Relaxed structures: P63/mmc Nb2GaC(0001) on R-3m MoB2(10-14)

6 cells of Nb2GaC(0001) on 2 of MoB2(10-14), with [11-20] along [1-210]; the film is strained by −3.7% and −4.1% in the plane and +3.3% along its normal. The learned potential PET-MAD placed the film on the substrate, for up to three pairs of terminations. DFT then relaxed up to 6 Å on each side of the interface, with the rest of the substrate held and the rest of the film rigid, and the same atoms of each slab alone.

The interface (40 B, 12 C, 12 Ga, 20 Mo and 24 Nb atoms), relaxed in r2SCAN+rVV10:
108
Lattice="3.0095 0 0 0 15.5738 0 0 0 38.4" pbc="T T F"
B 0 2.348 7.309
B 0 10.135 7.309
Mo 1.504 0.636 7.401
Mo 1.504 8.423 7.401
B 3.008 6.716 7.476
B 3.008 14.503 7.476
B 1.505 2.852 7.877
B 1.505 10.639 7.877
B 1.502 6.286 8.124
B 1.502 14.073 8.124
Mo 0.001 4.539 8.261
Mo 0.001 12.325 8.261
B 1.503 7.708 9.536
B 1.503 15.495 9.536
Mo 0.001 1.704 9.592
B 1.504 3.507 9.625
Mo 0.001 9.491 9.592
B 1.504 11.294 9.625
B 3.008 3.865 10.431
B 3.008 11.652 10.431
Mo 1.505 5.695 10.524
Mo 1.505 13.482 10.524
B 3.009 7.494 10.586
B 3.009 15.281 10.586
B 0 1.071 11.847
B 0 8.858 11.847
Mo 1.505 2.881 11.915
Mo 1.505 10.668 11.915
B 0 4.708 11.974
B 0 12.495 11.974
B 1.51 5.065 12.77
Mo 0.021 6.878 12.849
B 1.499 12.852 12.77
Mo 2.987 14.665 12.849
B 1.488 0.894 12.903
B 1.521 8.681 12.903
B 1.449 2.235 14.148
B 1.56 10.022 14.149
Mo 3.002 4.071 14.233
Mo 0.007 11.858 14.233
B 1.543 5.864 14.344
B 1.465 13.65 14.344
Mo 1.401 0.242 15.148
Mo 1.607 8.029 15.148
B 2.937 2.075 15.155
B 0.055 6.218 15.151
B 0.072 9.862 15.155
B 2.953 14.006 15.151
B 2.863 3.416 16.5
B 0.145 11.202 16.5
Mo 1.529 5.231 16.634
Mo 1.479 13.018 16.635
B 0.174 6.998 16.742
B 2.833 14.785 16.741
Mo 2.744 1.389 17.262
Mo 0.263 9.175 17.262
B 1.275 3.09 17.45
B 1.733 10.877 17.451
B 1.76 7.465 17.55
B 1.248 15.253 17.55
Nb 2.434 3.903 19.29
Nb 0.526 6.557 19.289
Nb 0.57 11.689 19.287
Nb 2.479 14.344 19.29
Nb 1.017 1.344 19.509
Nb 1.988 9.132 19.509
C 2.148 5.655 20.61
C 0.857 13.441 20.61
C 2.45 0.433 20.733
C 0.885 3.09 20.692
C 0.555 8.22 20.733
C 2.119 10.877 20.692
Nb 0.708 4.805 21.919
Nb 2.298 12.592 21.919
Nb 2.368 2.218 21.985
Nb 2.113 7.356 21.962
Nb 0.637 10.005 21.985
Nb 0.891 15.142 21.962
Ga 0.75 1.317 24.194
Ga 2.254 3.913 24.194
Ga 0.75 6.508 24.194
Ga 2.254 9.104 24.194
Ga 0.75 11.7 24.194
Ga 2.254 14.295 24.194
Nb 2.256 2.183 26.404
Nb 0.751 4.779 26.404
Nb 2.256 7.375 26.404
Nb 0.751 9.97 26.404
Nb 2.256 12.566 26.404
Nb 0.751 15.162 26.404
C 2.255 0.452 27.697
C 0.75 3.048 27.697
C 2.255 5.643 27.697
C 0.75 8.239 27.697
C 2.255 10.835 27.697
C 0.75 13.43 27.697
Nb 0.752 1.315 28.96
Nb 2.256 3.91 28.96
Nb 0.752 6.506 28.96
Nb 2.256 9.102 28.96
Nb 0.752 11.697 28.96
Nb 2.256 14.293 28.96
Ga 2.26 2.174 31.168
Ga 0.755 4.77 31.168
Ga 2.26 7.365 31.168
Ga 0.755 9.961 31.168
Ga 2.26 12.556 31.168
Ga 0.755 15.152 31.168

The strained slab of P63/mmc Nb2GaC(0001) alone (12 C, 12 Ga and 24 Nb atoms), relaxed in r2SCAN+rVV10:
48
Lattice="3.0095 0 0 0 15.5738 0 0 0 25.6" pbc="T T F"
Nb 0.744 1.302 6.923
Nb 2.248 3.897 6.922
Nb 0.744 6.493 6.923
Nb 2.249 9.089 6.922
Nb 0.744 11.684 6.923
Nb 2.249 14.28 6.922
C 2.249 0.447 8.157
C 0.744 3.042 8.157
C 2.248 5.638 8.157
C 0.744 8.234 8.156
C 2.248 10.829 8.157
C 0.744 13.425 8.157
Nb 2.249 2.184 9.445
Nb 0.744 4.78 9.446
Nb 2.249 7.375 9.445
Nb 0.744 9.971 9.446
Nb 2.249 12.567 9.445
Nb 0.744 15.162 9.445
Ga 0.743 1.315 11.685
Ga 2.248 3.911 11.685
Ga 0.743 6.506 11.685
Ga 2.248 9.102 11.685
Ga 0.743 11.697 11.685
Ga 2.248 14.293 11.685
Nb 2.25 2.181 13.895
Nb 0.745 4.777 13.895
Nb 2.25 7.373 13.895
Nb 0.745 9.968 13.895
Nb 2.25 12.564 13.895
Nb 0.745 15.159 13.895
C 2.248 0.45 15.187
C 0.744 3.046 15.187
C 2.248 5.641 15.187
C 0.744 8.237 15.187
C 2.248 10.833 15.187
C 0.744 13.428 15.187
Nb 0.746 1.313 16.45
Nb 2.25 3.908 16.45
Nb 0.746 6.504 16.45
Nb 2.25 9.1 16.45
Nb 0.746 11.695 16.45
Nb 2.25 14.291 16.45
Ga 2.253 2.172 18.658
Ga 0.749 4.768 18.658
Ga 2.253 7.363 18.658
Ga 0.749 9.959 18.658
Ga 2.253 12.555 18.658
Ga 0.749 15.15 18.658
